Relaxed structures from a DFT study of the reaction NH3* → NH2* + H* on Mo(110) precovered with 1.7 PhEt per nm²

They can include metastable forms and reference structures, such as a clean host or a free molecule. Learned potentials proposed many of the starting structures, and made any amorphous part.

A slab (C24H30Mo100), relaxed in rev-vdW-DF2 with the first 50 atoms held:
154
Lattice="13.6343 0 0 -4.5448 12.8545 0 0 0 25" pbc="T T F"
Mo 0 0 6
Mo 2.727 0 6
Mo 5.454 0 6
Mo 8.181 0 6
Mo 10.907 0 6
Mo -0.909 2.571 6
Mo 1.818 2.571 6
Mo 4.545 2.571 6
Mo 7.272 2.571 6
Mo 9.998 2.571 6
Mo -1.818 5.142 6
Mo 0.909 5.142 6
Mo 3.636 5.142 6
Mo 6.363 5.142 6
Mo 9.089 5.142 6
Mo -2.727 7.713 6
Mo 0 7.713 6
Mo 2.727 7.713 6
Mo 5.454 7.713 6
Mo 8.181 7.713 6
Mo -3.636 10.284 6
Mo -0.909 10.284 6
Mo 1.818 10.284 6
Mo 4.545 10.284 6
Mo 7.272 10.284 6
Mo 0.909 1.286 8.226
Mo 3.636 1.286 8.226
Mo 6.363 1.286 8.226
Mo 9.089 1.286 8.226
Mo 11.816 1.286 8.226
Mo 0 3.856 8.226
Mo 2.727 3.856 8.226
Mo 5.454 3.856 8.226
Mo 8.181 3.856 8.226
Mo 10.907 3.856 8.226
Mo -0.909 6.427 8.226
Mo 1.818 6.427 8.226
Mo 4.545 6.427 8.226
Mo 7.272 6.427 8.226
Mo 9.999 6.427 8.226
Mo -1.818 8.998 8.226
Mo 0.909 8.998 8.226
Mo 3.636 8.998 8.226
Mo 6.363 8.998 8.226
Mo 9.089 8.998 8.226
Mo -2.727 11.569 8.226
Mo 0 11.569 8.226
Mo 2.727 11.569 8.226
Mo 5.454 11.569 8.226
Mo 8.181 11.569 8.226
Mo 10.918 0.002 10.438
Mo -0.895 2.572 10.439
Mo 4.553 2.567 10.444
Mo 9.092 5.122 10.449
Mo -2.717 7.712 10.435
Mo -0.893 10.286 10.449
Mo 4.548 10.278 10.432
Mo -1.818 12.839 10.448
Mo -0.003 0.011 10.459
Mo 8.178 0.003 10.475
Mo 1.833 2.557 10.471
Mo 7.265 2.589 10.454
Mo 10.019 2.565 10.468
Mo 3.643 5.131 10.463
Mo 11.801 5.14 10.464
Mo 0.89 5.152 10.456
Mo 6.373 5.151 10.451
Mo -0.006 7.725 10.462
Mo 2.733 7.706 10.45
Mo 5.462 7.711 10.459
Mo 8.194 7.701 10.462
Mo -3.639 10.29 10.477
Mo 1.824 10.276 10.466
Mo 7.253 10.292 10.452
Mo 0.894 12.853 10.457
Mo 0.925 1.274 12.585
Mo 9.066 1.291 12.577
Mo 0.018 3.838 12.573
Mo 8.199 3.847 12.572
Mo 10.94 3.844 12.592
Mo 2.685 3.899 12.606
Mo 1.861 6.424 12.599
Mo 4.545 6.436 12.59
Mo 7.256 6.423 12.586
Mo 0.933 8.971 12.59
Mo 3.646 8.989 12.582
Mo 6.373 8.981 12.589
Mo 9.054 8.999 12.578
Mo 2.733 11.531 12.575
Mo -2.703 11.571 12.566
Mo 0.014 11.557 12.589
Mo 3.652 1.294 12.693
Mo 6.4 1.254 12.747
Mo 11.827 1.262 12.69
Mo 5.455 3.839 12.689
Mo -0.872 6.401 12.745
Mo 10.009 6.427 12.683
Mo -1.793 8.975 12.686
Mo 5.471 11.56 12.69
Mo 8.22 11.552 12.752
C 10.133 0.383 14.592
C 3.874 3.053 14.586
C 10.171 8.129 14.575
C 4.874 0.808 14.813
H 9.241 1.001 14.846
H 2.99 3.686 14.847
C 11.194 5.902 14.811
H 9.277 8.747 14.832
C 6.639 11.022 14.84
C 12.585 0.227 14.916
C 11.413 1.042 14.872
C 6.202 1.399 14.931
C 3.674 1.617 14.858
C 6.316 2.846 14.891
C 5.16 3.684 14.879
C -1.117 6.505 14.936
C 9.985 6.695 14.855
C -1.015 7.948 14.919
C -2.178 8.776 14.869
C 7.956 11.635 14.943
C 5.426 11.802 14.87
H 11.109 4.857 15.148
H 7.267 3.276 15.227
H 6.561 9.975 15.166
H 3.296 11.702 15.2
H 0.237 12.624 15.165
H -0.124 0.676 15.282
H 11.423 2.026 15.348
H 5.197 4.68 15.325
H 7.876 6.697 15.293
H -0.075 8.387 15.271
H -2.158 9.763 15.336
H 6.98 0.832 15.446
H -0.317 5.929 15.407
H 8.757 11.079 15.438
H 1.63 1.765 15.45
H 2.314 0.13 15.603
H 8.694 5.148 15.577
H 4.167 10.209 15.551
C 8.809 6.242 15.69
C 4.232 11.307 15.653
C 2.533 1.203 15.759
C 4.291 11.7 17.135
C 2.825 1.476 17.241
C 8.962 6.606 17.173
H 9.046 7.696 17.304
H 4.324 12.795 17.255
H 3.023 2.545 17.411
H 3.709 0.912 17.576
H 9.868 6.146 17.597
H 5.191 11.284 17.612
H 3.41 11.324 17.678
H 8.096 6.259 17.756
H 1.973 1.183 17.872
